Relaxed crystal structures

Ti3Sn2B4 (P-3m1), relaxed in r2SCAN:
{"group": "P-3m1", "cell": {"a": 3.09, "c": 13.835}, "sites": [["Ti", "1a", 0, 0, 0], ["Ti", "2c", 0, 0, 0.2264], ["B", "2d", "1/3", "2/3", 0.1162], ["B", "2d", "1/3", "2/3", 0.8831], ["Sn", "2d", "1/3", "2/3", 0.3954]]}

Ti3Tl2B4 (P-3m1), relaxed in r2SCAN:
{"group": "P-3m1", "cell": {"a": 3.112, "c": 13.884}, "sites": [["Ti", "1a", 0, 0, 0], ["Ti", "2c", 0, 0, 0.2223], ["B", "2d", "1/3", "2/3", 0.1153], ["B", "2d", "1/3", "2/3", 0.8842], ["Tl", "2d", "1/3", "2/3", 0.3977]]}

Ti3Ru2Pb2 (I4/mmm), relaxed in r2SCAN:
{"group": "I4/mmm", "cell": {"a": 3.112, "c": 27.575}, "sites": [["Ti", "2a", 0, 0, 0], ["Ti", "4e", 0, 0, 0.1089], ["Ru", "4e", 0, 0, 0.4443], ["Pb", "4e", 0, 0, 0.309]]}

Ti3Re2In2 (I4/mmm), relaxed in r2SCAN:
{"group": "I4/mmm", "cell": {"a": 3.161, "c": 25.007}, "sites": [["Ti", "2a", 0, 0, 0], ["Ti", "4e", 0, 0, 0.1187], ["Re", "4e", 0, 0, 0.4371], ["In", "4e", 0, 0, 0.3043]]}

Ti3Hg2B4 (Immm), relaxed in r2SCAN:
{"group": "Immm", "cell": {"a": 3.011, "b": 3.191, "c": 23.262}, "sites": [["Ti", "2a", 0, 0, 0], ["Ti", "4j", 0.5, 0, 0.111], ["B", "4i", 0, 0, 0.461], ["B", "4j", 0.5, 0, 0.4254], ["Hg", "4j", 0.5, 0, 0.3007]]}

Ti3Re2AgCd (Cmmm), relaxed in revTPSS:
{"group": "Cmmm", "cell": {"a": 4.476, "b": 22.301, "c": 4.467}, "sites": [["Ti", "2b", 0.5, 0, 0], ["Ti", "2d", 0, 0, 0.5], ["Ti", "4i", 0, 0.3686, 0], ["Ti", "4j", 0, 0.1314, 0.5], ["Re", "4i", 0, 0.0698, 0], ["Re", "4j", 0, 0.4299, 0.5], ["Ag", "4i", 0, 0.2094, 0], ["Cd", "4j", 0, 0.2877, 0.5]]}

Ti3Re2AuHg (Cmmm), relaxed in r2SCAN:
{"group": "Cmmm", "cell": {"a": 4.519, "b": 22.333, "c": 4.51}, "sites": [["Ti", "2b", 0.5, 0, 0], ["Ti", "2d", 0, 0, 0.5], ["Ti", "4i", 0, 0.368, 0], ["Ti", "4j", 0, 0.1321, 0.5], ["Re", "4i", 0, 0.0697, 0], ["Re", "4j", 0, 0.4298, 0.5], ["Au", "4i", 0, 0.205, 0], ["Hg", "4j", 0, 0.29, 0.5]]}

Ti3Re2AuHg (I4mm), relaxed in r2SCAN:
{"group": "I4mm", "cell": {"a": 3.195, "c": 22.276}, "sites": [["Ti", "2a", 0, 0, 0], ["Ti", "2a", 0, 0, 0.1329], ["Ti", "2a", 0, 0, 0.8681], ["Re", "2a", 0, 0, 0.5691], ["Re", "2a", 0, 0, 0.429], ["Au", "2a", 0, 0, 0.7042], ["Hg", "2a", 0, 0, 0.2881]]}

Ti3Re2AuHg (P4/mmm), relaxed in r2SCAN:
{"group": "P4/mmm", "cell": {"a": 3.182, "c": 22.552}, "sites": [["Au", "1c", 0.5, 0.5, 0], ["Ti", "2g", 0, 0, 0.0754], ["Re", "2h", 0.5, 0.5, 0.137], ["Ti", "2g", 0, 0, 0.2061], ["Re", "2h", 0.5, 0.5, 0.2759], ["Ti", "2g", 0, 0, 0.3367], ["Hg", "2h", 0.5, 0.5, 0.4173], ["Au", "1b", 0, 0, 0.5]]}
